Relaxed surfaces of C2H4O2SeS (Pc)

Miller indices refer to the conventional cell with roughly a = 5.6 Å, b = 5.4 Å, c = 8.8 Å, beta = 117.8°. A slab's termination, or an adsorbate's site, needn't be the most stable one. Unless it was free, the lattice is the bulk crystal's, which may come from another functional.

A (100) slab (12 C, 24 H, 12 O, 6 S and 6 Se atoms), relaxed in r2SCAN+rVV10 with the first 20 atoms held:
60
Lattice="5.3649 0 0 0 8.6487 0 0 0 27" pbc="T T F"
H 4.039 4.106 11.845
H 1.326 8.431 11.845
O 0.601 2.085 11.925
O 4.764 6.41 11.925
H 2.673 2.919 12.029
H 2.692 7.243 12.029
C 3.61 3.297 12.43
C 1.755 7.621 12.43
O 4.105 0.714 12.785
S 4.787 1.991 12.761
O 1.26 5.039 12.785
S 0.578 6.316 12.761
Se 3.481 3.761 14.345
Se 1.884 8.086 14.345
C 5.061 2.568 14.425
C 0.304 6.893 14.425
H 0.633 3.119 14.498
H 4.732 7.443 14.498
H 4.968 1.767 15.155
H 0.397 6.092 15.155
H 4.072 1.521 6.896
H 1.293 5.845 6.896
O 4.772 3.812 6.996
O 0.593 8.136 6.996
H 2.681 0.355 7.089
H 2.684 4.679 7.089
C 3.622 0.726 7.487
C 1.743 5.051 7.487
S 0.57 3.745 7.842
S 4.795 8.07 7.842
O 1.262 2.48 7.951
O 4.103 6.804 7.951
Se 3.493 1.227 9.394
Se 1.872 5.552 9.394
C 5.088 0.058 9.489
H 0.653 0.621 9.53
C 0.277 4.382 9.489
H 4.712 4.946 9.53
H 0.352 3.596 10.234
H 5.013 7.92 10.234
H 1.336 2.271 16.713
H 4.029 6.596 16.713
O 4.767 0.265 16.879
O 0.598 4.589 16.879
H 2.702 1.112 17.002
H 2.663 5.437 17.002
C 1.751 1.5 17.359
C 3.614 5.825 17.359
S 0.571 0.202 17.72
S 4.794 4.526 17.72
O 4.104 3.259 17.829
O 1.261 7.583 17.829
Se 1.813 2.08 19.245
Se 3.552 6.404 19.245
C 0.263 0.849 19.363
H 4.671 1.365 19.4
C 5.102 5.173 19.363
H 0.694 5.689 19.4
H 0.359 0.074 20.118
H 5.006 4.399 20.118

A (010) slab (12 C, 24 H, 12 O, 6 S and 6 Se atoms), relaxed in r2SCAN+rVV10:
60
Lattice="5.5273 0 0 1.5115 7.6599 0 0 0 30.0141" pbc="T T F"
H 5.056 6.201 6.952
Se 1.987 6.685 7.688
C 5.636 6.089 7.864
H 5.561 5.098 8.305
O 3.138 0.84 8.364
H 3.828 3.25 8.948
S 5.273 7.391 9.046
O 1.06 3.146 9.067
H 0.219 1.111 9.217
C 5.502 0.054 9.297
C 3.562 3.759 9.872
H 3.888 4.794 9.925
S 1.819 3.596 10.212
O 4.62 6.881 10.231
H 1.84 7.247 10.215
O 1.342 4.779 10.897
H 1.919 1.302 10.984
C 2.108 2.289 11.4
Se 4.039 2.693 11.474
H 1.607 2.465 12.348
H 5.148 6.273 12.314
Se 2.063 6.624 13.121
C 5.682 6.13 13.25
H 5.549 5.139 13.678
O 3.283 0.92 13.753
O 1.138 3.128 14.409
H 3.9 3.395 14.366
S 5.362 7.433 14.432
H 0.336 1.082 14.64
C 0.063 0.033 14.717
C 3.583 3.863 15.297
H 3.855 4.912 15.374
S 1.842 3.603 15.582
O 4.657 6.958 15.605
H 1.892 7.225 15.648
H 2.03 1.309 16.336
O 1.275 4.75 16.261
C 2.163 2.3 16.764
Se 4.071 2.794 16.893
H 1.629 2.443 17.7
H 5.126 6.295 17.666
Se 2.031 6.523 18.54
C 5.628 6.119 18.614
H 5.438 5.132 19.03
O 3.35 0.949 19.117
O 1.101 3.051 19.783
H 3.848 3.417 19.799
S 5.338 7.426 19.802
H 0.369 0.964 20.089
C 1.554 7.589 20.142
C 3.494 3.884 20.717
H 3.738 4.94 20.798
O 4.579 6.976 20.947
S 1.754 3.561 20.968
H 1.82 7.079 21.066
H 2.041 1.268 21.709
O 1.131 4.67 21.65
C 2.116 2.259 22.15
Se 3.995 2.855 22.326
H 1.536 2.371 23.062

A (101) slab (16 C, 32 H, 16 O, 8 S and 8 Se atoms), relaxed in r2SCAN+rVV10 with the first 39 atoms held:
80
Lattice="5.3649 0 0 0 12.237 0 0 0 29.9783" pbc="T T F"
H 1.326 0.74 12.14
S 4.787 3.132 12.095
O 4.105 1.971 12.628
H 0.397 7.847 12.649
Se 3.481 5.388 12.839
H 2.692 11.963 12.783
C 1.755 0.232 13
O 4.764 11.157 13.022
H 0.633 4.86 13.236
C 5.061 4.326 13.39
S 0.578 11.405 13.825
H 4.039 9.014 13.87
H 4.968 3.884 14.379
O 1.26 10.245 14.358
H 2.673 8 14.513
Se 1.884 1.424 14.569
C 3.61 8.506 14.73
O 0.601 7.194 14.751
H 4.732 0.897 14.966
C 0.304 0.363 15.12
H 1.326 5.051 15.6
S 4.787 7.442 15.555
O 4.105 6.281 16.088
H 0.397 12.157 16.109
H 2.692 4.036 16.243
Se 3.481 9.698 16.299
O 4.764 3.231 16.481
C 1.755 4.543 16.46
H 0.633 9.171 16.696
C 5.061 8.637 16.85
H 4.039 1.088 17.33
S 0.578 3.479 17.284
O 1.26 2.318 17.818
H 4.968 8.194 17.838
H 2.673 0.073 17.973
Se 1.884 5.735 18.029
C 3.61 0.58 18.19
O 0.601 11.504 18.211
H 4.732 5.207 18.426
H 3.954 0.451 7.021
H 2.612 11.593 7.582
O 0.562 11.018 7.869
C 3.509 12.145 7.85
H 1.237 8.619 8.665
S 4.727 11.117 8.664
O 4.114 9.902 9.142
H 2.645 7.639 9.285
Se 3.271 1.03 9.466
C 1.705 8.134 9.518
O 4.74 6.802 9.588
H 0.43 0.641 9.922
C 4.892 0.041 10.013
H 4.068 4.704 10.414
S 0.552 7.067 10.376
O 1.257 5.938 10.944
H 2.678 3.707 11.042
H 4.802 11.799 10.984
Se 1.848 9.347 11.07
O 0.601 2.877 11.299
C 3.619 4.2 11.266
H 4.707 8.808 11.513
C 0.284 8.283 11.658
C 0.303 4.677 18.58
H 1.355 9.302 19.031
S 4.794 11.763 19.017
H 0.383 4.246 19.574
O 4.11 10.622 19.588
Se 3.512 1.816 19.724
H 2.732 8.354 19.746
O 4.795 7.492 19.917
C 1.769 8.828 19.918
H 0.67 1.261 20.116
C 5.089 0.751 20.288
S 0.605 7.724 20.723
H 5.015 0.32 21.282
O 1.307 6.59 21.264
Se 1.792 10.063 21.455
H 4.672 9.394 21.868
C 0.274 8.919 22.019
H 0.388 8.479 23.005

A (111) slab (16 C, 32 H, 16 O, 8 S and 8 Se atoms), relaxed in r2SCAN+rVV10 with the first 33 atoms held:
80
Lattice="7.7028 0 0 0.855 10.1416 0 0 0 26.7817" pbc="T T F"
H 0.496 0.85 11.109
C 4.037 2.446 11.117
S 4.632 4.131 11.171
H 3.004 2.359 11.442
H 6.956 3.614 11.475
Se 6.502 7.454 11.917
O 3.747 4.934 11.99
O 2.676 7.892 11.963
S 3.996 8.484 11.999
C 6.073 3.663 12.111
O 4.062 9.929 12.077
Se 5.319 1.873 12.504
O 1.217 2.125 12.765
H 1.577 6.177 12.885
H 6.205 4.286 12.993
H 0.904 4.499 13.085
H 1.352 9.584 13.069
C 5.056 7.758 13.236
C 1.305 5.383 13.575
H 4.633 6.828 13.615
H 5.317 8.468 14.016
C 1.156 10.064 14.024
S 0.896 1.608 14.079
H 7.825 9.978 14.35
H 3.219 1.091 14.382
Se 2.766 4.931 14.824
O 7.713 2.411 14.897
O 6.642 5.369 14.871
S 7.962 5.961 14.907
C 2.337 1.14 15.019
O 8.028 7.406 14.985
Se 2.438 9.492 15.412
O 6.038 9.743 15.673
H 0.349 1.033 7.023
O 1.069 7.141 6.998
H 7.93 4.541 7.257
H 8.331 9.478 7.337
C 0.162 0.259 7.762
C 7.758 4.987 8.233
S 0.719 6.648 8.305
H 6.723 4.926 8.557
H 3.026 6.027 8.609
Se 2.543 10.076 8.984
O 5.533 0.249 9.103
S 6.842 0.851 9.109
O 6.923 2.293 9.178
C 2.142 6.105 9.238
O 7.584 7.473 9.15
Se 1.323 4.341 9.603
O 4.955 4.647 9.862
H 5.314 8.687 9.972
H 2.3 6.707 10.129
H 4.232 1.978 10.154
H 4.639 7.009 10.195
C 0.247 0.143 10.321
C 5.041 7.9 10.67
H 8.434 9.328 10.682
H 5.561 3.646 15.78
H 2.465 1.76 15.903
H 4.854 1.982 15.961
H 5.287 7.078 15.985
C 1.321 5.229 16.146
C 5.262 2.855 16.463
H 0.903 4.301 16.53
H 1.576 5.929 16.936
C 5.15 7.55 16.955
S 5.748 9.239 16.997
H 8.087 8.747 17.214
H 4.132 7.468 17.323
Se 6.696 2.367 17.726
O 2.878 2.886 17.739
S 4.204 3.449 17.778
O 4.325 4.888 17.877
C 7.227 8.755 17.881
O 4.893 10.03 17.851
Se 6.496 6.95 18.26
H 7.384 9.371 18.761
C 5.226 2.673 19.026
H 4.768 1.744 19.359
H 5.471 3.357 19.834

A (011) slab (12 C, 24 H, 12 O, 6 S and 6 Se atoms), relaxed in r2SCAN+rVV10 with the first 20 atoms held:
60
Lattice="5.5273 0 0 1.5115 9.3518 0 0 0 26.0748" pbc="T T F"
O 1.113 2.893 11.344
H 5.111 6.665 11.433
H 3.872 3.14 11.478
H 1.98 0.291 11.875
H 5.5 4.95 11.899
C 5.642 6.006 12.115
Se 2.026 6.471 12.284
C 3.551 2.975 12.506
S 1.809 2.603 12.58
C 2.123 0.855 12.793
Se 4.034 1.172 13.172
H 3.825 3.78 13.183
H 1.592 0.439 13.646
O 1.238 3.147 13.794
S 5.328 6.403 13.831
O 4.757 7.73 13.927
C 1.544 6.46 14.206
O 4.632 5.341 14.526
H 1.864 5.551 14.712
H 1.817 7.372 14.731
O 1.269 5.965 6.814
H 3.62 0.327 7.025
H 3.989 6.215 7.11
H 1.892 3.376 7.514
H 5.638 8.007 7.53
C 5.704 9.075 7.724
Se 0.536 0.321 7.953
S 1.858 5.713 8.107
C 3.616 6.035 8.115
C 2.101 3.965 8.403
Se 4.03 4.21 8.76
H 3.884 6.816 8.821
H 1.565 3.611 9.282
O 1.237 6.321 9.266
S 3.8 0.127 9.429
O 3.191 1.439 9.47
C 5.53 0.235 9.855
O 4.622 8.41 10.11
H 1.851 8.672 10.341
H 0.238 1.14 10.41
O 2.654 9.147 15.675
H 5.104 3.538 15.842
H 3.861 0.129 15.933
H 3.421 6.553 16.326
H 5.53 1.846 16.359
C 5.634 2.91 16.552
Se 1.997 3.433 16.773
C 5.027 9.273 16.944
S 3.282 8.897 16.96
C 3.591 7.151 17.217
Se 5.507 7.458 17.567
H 3.769 0.7 17.659
O 1.138 0.11 18.126
H 3.062 6.768 18.085
S 5.253 3.335 18.25
O 4.709 4.676 18.28
C 1.465 3.375 18.679
O 4.535 2.299 18.946
H 1.772 2.446 19.152
H 1.74 4.259 19.247

A (001) slab (8 C, 16 H, 8 O, 4 S and 4 Se atoms), relaxed in r2SCAN+rVV10 with the first 17 atoms held:
40
Lattice="5.3649 0 0 0 5.5273 0 0 0 28.9982" pbc="T T F"
C 1.755 2.123 11.769
H 2.692 1.592 11.917
Se 1.884 4.034 12.246
O 4.764 1.113 12.607
H 4.732 3.872 12.886
S 0.578 1.809 13.078
C 0.304 3.551 13.34
O 1.26 1.238 14.22
H 0.397 3.825 14.388
H 4.039 5.5 14.61
C 3.61 0.115 15.599
H 2.673 5.111 15.747
Se 3.481 2.026 16.076
O 0.601 4.632 16.437
H 0.633 1.864 16.716
S 4.787 5.328 16.908
C 5.061 1.544 17.17
H 4.13 4.139 6.875
H 2.753 3.599 7.933
C 3.661 4.19 7.854
Se 3.431 0.513 8.527
O 0.7 3.277 8.583
S 4.838 3.793 9.145
H 0.551 0.409 9.283
C 4.98 5.507 9.635
O 4.189 3.031 10.187
H 4.825 0.135 10.701
H 1.324 1.973 10.783
O 4.088 4.751 18.028
H 4.964 1.821 18.22
H 1.331 3.48 18.465
C 1.752 3.579 19.462
H 2.693 3.052 19.591
Se 1.864 5.461 20.05
O 4.733 2.589 20.185
S 0.572 3.167 20.744
H 4.75 5.272 20.824
C 0.341 4.892 21.179
O 1.236 2.462 21.81
H 0.5 5.075 22.237

A (110) slab (16 C, 32 H, 16 O, 8 S and 8 Se atoms), relaxed in r2SCAN+rVV10 with the first 36 atoms held:
80
Lattice="7.7028 0 0 -2.8816 8.1545 0 0 0 29.5434" pbc="T T F"
Se 5.319 2.477 11.745
O 1.217 2.805 11.899
O 3.207 0.376 12.09
S 0.26 7.152 12.532
O -1.061 6.586 12.709
Se 2.766 6.161 12.822
H 0.497 0.407 13.139
S 0.896 2.791 13.31
H 3.219 2.416 13.778
O 0.01 3.832 13.789
C 0.301 1.196 13.86
C 1.319 6.915 13.946
H 6.97 1.231 14.195
H 5.543 5.314 14.182
C 2.337 2.688 14.356
H 1.58 7.857 14.422
H 0.897 6.182 14.631
H 2.469 3.585 14.957
H 4.87 3.817 14.967
C 5.271 4.817 15.11
Se 1.583 1.156 15.361
O 5.183 1.484 15.515
O 4.292 7.21 15.706
S 4.226 5.832 16.148
O 2.905 5.266 16.325
Se -0.971 4.84 16.438
H 1.582 7.241 16.755
S 4.862 1.47 16.927
H 7.185 1.096 17.394
O 3.977 2.512 17.405
C 1.385 8.03 17.476
C 5.285 5.595 17.562
H 1.806 3.993 17.798
H 0.352 8.066 17.812
C 6.303 1.368 17.972
H -2.156 6.537 18.038
H -2.525 7.991 6.906
H 4.581 6.483 7.736
C 4.982 7.488 7.849
O 4.876 4.235 8.311
O 6.941 1.719 8.56
S 6.854 0.334 8.944
Se -1.192 7.538 9.108
O 2.667 7.908 9.146
H 4.288 1.768 9.485
S 4.633 4.145 9.722
H -0.755 3.614 10.091
C 4.054 2.528 10.226
C 0.264 0.032 10.314
O 3.805 5.162 10.341
H 3.013 2.532 10.535
H 1.591 6.644 10.57
C 6.119 3.961 10.704
H 0.525 0.951 10.829
H 4.707 7.401 10.964
H -1.376 4.849 11.292
H 0.912 5.142 11.346
C 1.309 6.143 11.493
H 4.862 4.862 18.247
H 1.094 2.498 18.535
H 6.428 2.26 18.578
C 1.523 3.481 18.715
Se 2.679 7.981 18.967
O 1.406 0.21 19.192
O 0.603 5.871 19.44
S 0.5 4.472 19.799
Se 2.988 3.393 20.035
O -0.823 3.925 19.976
H -2.065 5.92 20.383
S 1.156 0.161 20.61
H 0.63 7.94 20.934
C -2.255 6.681 21.136
O 0.289 1.153 21.196
C 1.561 4.133 21.203
H 4.419 6.689 21.486
C 2.664 0.033 21.572
H 1.83 5.044 21.73
H 1.105 3.382 21.843
H 2.831 0.919 22.177
Se -0.913 6.636 22.586

A (012) slab (16 C, 32 H, 16 O, 8 S and 8 Se atoms), relaxed in r2SCAN+rVV10 with the first 32 atoms held:
80
Lattice="5.5273 0 0 1.5115 13.1834 0 0 0 27.5545" pbc="T T F"
H 3.492 12.85 11.608
O 1.113 2.297 11.976
H 3.872 2.485 12.184
S 5.328 9.143 12.373
O 4.632 7.91 12.674
C 1.544 9.073 12.745
C 3.634 13.076 12.662
H 1.864 8.047 12.92
O 4.757 10.363 12.906
S 1.809 1.611 13.044
Se 4.034 0.065 13.125
C 3.551 1.987 13.098
H 5.5 4.051 13.184
H 5.111 5.823 13.316
H 3.103 12.399 13.327
H 1.817 9.758 13.544
C 5.642 4.975 13.74
H 3.825 2.52 14.005
Se 2.026 5.356 14.054
O 1.238 1.72 14.37
H 3.492 8.484 14.726
O 2.624 11.114 15.093
H 5.383 11.302 15.302
S 5.328 4.777 15.49
O 4.632 3.544 15.791
C 3.634 8.709 15.78
C 1.544 4.706 15.862
H 1.864 3.68 16.037
O 4.757 5.996 16.023
Se 5.546 8.882 16.243
S 3.321 10.428 16.161
C 5.063 10.804 16.215
H 5.648 12.776 6.916
H 3.596 1.316 7.028
C 4.19 0.524 7.474
Se 0.508 1.072 7.935
H 1.921 3.989 8.498
O 1.304 6.655 8.658
S 3.77 0.266 9.201
H 3.985 6.837 9.19
O 4.711 12.143 9.411
C 2.098 4.249 9.537
C 5.486 0.36 9.695
O 3.048 1.419 9.691
S 1.825 5.994 9.83
H 1.874 12.552 9.899
Se 4.012 4.378 10.015
C 3.575 6.306 10.046
H 5.538 8.366 10.1
H 1.548 3.621 10.234
H 5.104 10.137 10.169
H 0.127 1.058 10.513
C 5.655 9.315 10.617
Se 2.033 9.736 10.946
H 3.8 6.788 10.994
O 1.127 6.171 11.084
H 1.538 12.847 16.349
H 3.105 8.036 16.449
H 5.132 1.431 16.451
H 1.82 5.396 16.658
C 0.135 0.595 16.898
H 5.34 11.329 17.126
Se 2.027 1.006 17.282
O 2.748 10.537 17.478
H 3.462 4.116 17.885
O 2.589 6.744 18.101
S 5.282 0.407 18.638
H 5.263 7.093 18.654
C 3.56 4.379 18.934
O 6.085 12.371 18.924
C 1.496 0.306 19.055
O 4.731 1.65 19.13
H 3.32 12.456 19.187
S 3.151 6.094 19.267
Se 5.437 4.632 19.485
C 4.874 6.528 19.499
H 3.016 3.702 19.586
H 1.769 0.949 19.887
O 2.432 6.188 20.511
H 5.046 7.022 20.451

A (11-1) slab (12 C, 24 H, 12 O, 6 S and 6 Se atoms), relaxed in r2SCAN+rVV10 with the first 22 atoms held:
60
Lattice="7.8076 0 0 -1.07 7.6281 0 0 0 26.1774" pbc="T T F"
O 3.268 3.003 10.764
H -0.363 3.912 11.6
H 6.052 6.803 11.609
S 3.865 3.411 12.018
O 4.875 4.446 11.954
O 1.507 0.746 12.069
H 4.076 1.094 12.607
C 6.01 7.072 12.661
C 4.46 2.039 12.99
H 1.644 3.502 12.981
H 5.012 7.337 13.003
S 0.496 0.671 13.104
H 5.541 2.058 13.102
C 2.641 3.84 13.25
O -0.101 1.921 13.525
H 2.684 4.889 13.53
Se 6.848 5.714 13.824
H 1.102 7.2 14.445
C 0.021 7.312 14.465
Se 3.48 2.663 14.595
O 3.268 6.776 14.578
H 0.707 0.057 15.414
O 2.266 7.013 6.844
H 6.188 3.032 7.728
S 2.788 7.375 8.124
O 4.848 0.796 8.224
O 0.52 4.648 8.318
H 2.947 5.038 8.672
C 6.073 3.311 8.771
H 5.055 3.591 9.024
H 0.543 7.29 9.03
C 3.368 5.959 9.068
H 4.449 5.952 9.186
C 2.573 0.069 9.336
S -0.531 4.536 9.292
H 2.532 1.114 9.629
O 6.625 5.742 9.759
Se 6.792 1.951 10.002
H 1.084 3.369 10.638
C 0.008 3.516 10.657
Se 2.391 6.551 10.681
H -0.275 2.777 15.383
O 5.894 0.623 15.824
S 3.869 7.165 15.825
O 1.529 4.724 15.99
H 4.196 4.841 16.294
C 7.274 3.092 16.394
H 6.228 3.374 16.475
C 4.539 5.778 16.731
H 5.619 5.842 16.837
H 1.657 7.13 16.832
S 0.573 4.353 17.006
C 2.646 7.486 17.106
H 3.728 0.902 17.406
O -0.154 5.399 17.688
Se 0.036 1.784 17.762
H 2.343 3.014 17.927
C 1.315 3.238 18.201
Se 3.562 6.284 18.379
H 1.23 3.622 19.213

A (11-2) slab (16 C, 32 H, 16 O, 8 S and 8 Se atoms), relaxed in r2SCAN+rVV10 with the first 34 atoms held:
80
Lattice="7.7028 0 0 -2.652 9.0943 0 0 0 28.2322" pbc="T T F"
O -2.29 9.032 11.387
S 3.371 5.152 11.556
O 6.858 2.063 11.716
C 4.416 3.711 11.734
O 2.05 4.949 12.114
H 4.692 7.082 12.142
S 0.041 1.051 12.254
H 4.015 2.991 12.443
Se 5.877 4.781 12.52
H 1.614 2.842 12.621
C 4.43 6.133 12.602
H 2.364 1.196 12.836
C 1.482 1.82 12.969
O -0.3 7.711 13.435
H 4.008 6.233 13.601
C 7.148 0.522 13.856
H 6.115 0.81 14.031
H 0.951 5.349 14.019
H 4.693 8.564 14.046
O 4.328 2.013 14.63
Se 0.728 1.691 14.797
S -0.366 7.227 14.799
O 3.122 4.139 14.958
C 0.679 5.786 14.976
H 3.607 0.063 15.384
O -1.686 7.025 15.356
S 4.007 3.127 15.497
H 0.279 5.066 15.685
Se 2.141 6.856 15.763
C 0.694 8.208 15.845
H 5.58 4.917 15.864
H 6.33 3.271 16.078
C 5.448 3.896 16.212
H 0.271 8.308 16.843
O -0.74 3.551 6.891
H 0.756 1.318 7.376
O 1.397 7.029 8.069
S -0.657 3.09 8.242
C 0.456 1.68 8.355
O 2.836 0.055 8.542
H 0.746 5.015 8.655
H 0.073 0.891 8.996
O 5.833 2.835 8.991
S 1.083 8.106 8.96
Se 1.871 2.741 9.226
C 0.454 4.121 9.2
H 5.368 0.775 9.342
H 3.415 8.188 9.538
C 2.558 8.844 9.67
H 0.038 4.323 10.185
O 3.451 5.648 10.211
C 0.553 7.52 10.577
H 0.797 6.474 10.736
H 4.698 3.281 10.773
H -0.484 7.765 10.781
Se 1.827 8.71 11.503
O 6.061 0.776 16.865
C 3.413 2.596 17.115
H 5.072 7.738 17.067
H 3.609 1.542 17.294
H 2.378 2.882 17.277
O 0.527 4.055 17.901
Se 4.713 3.758 18.049
C 4.756 7.943 18.089
S 6.26 0.219 18.178
O -0.574 6.258 18.183
H -0.016 2.117 18.616
H 2.697 5.519 18.623
H 4.386 7.054 18.591
S 0.313 5.244 18.691
O 2.449 8.989 18.98
C -0.306 1.212 19.144
Se -1.564 8.898 19.128
C 1.88 5.88 19.248
H 1.863 6.964 19.35
H 6.985 1.402 20.132
H -0.572 3.786 20.424
C -0.144 4.782 20.366
H -0.787 5.542 20.806
Se 1.729 4.923 20.982
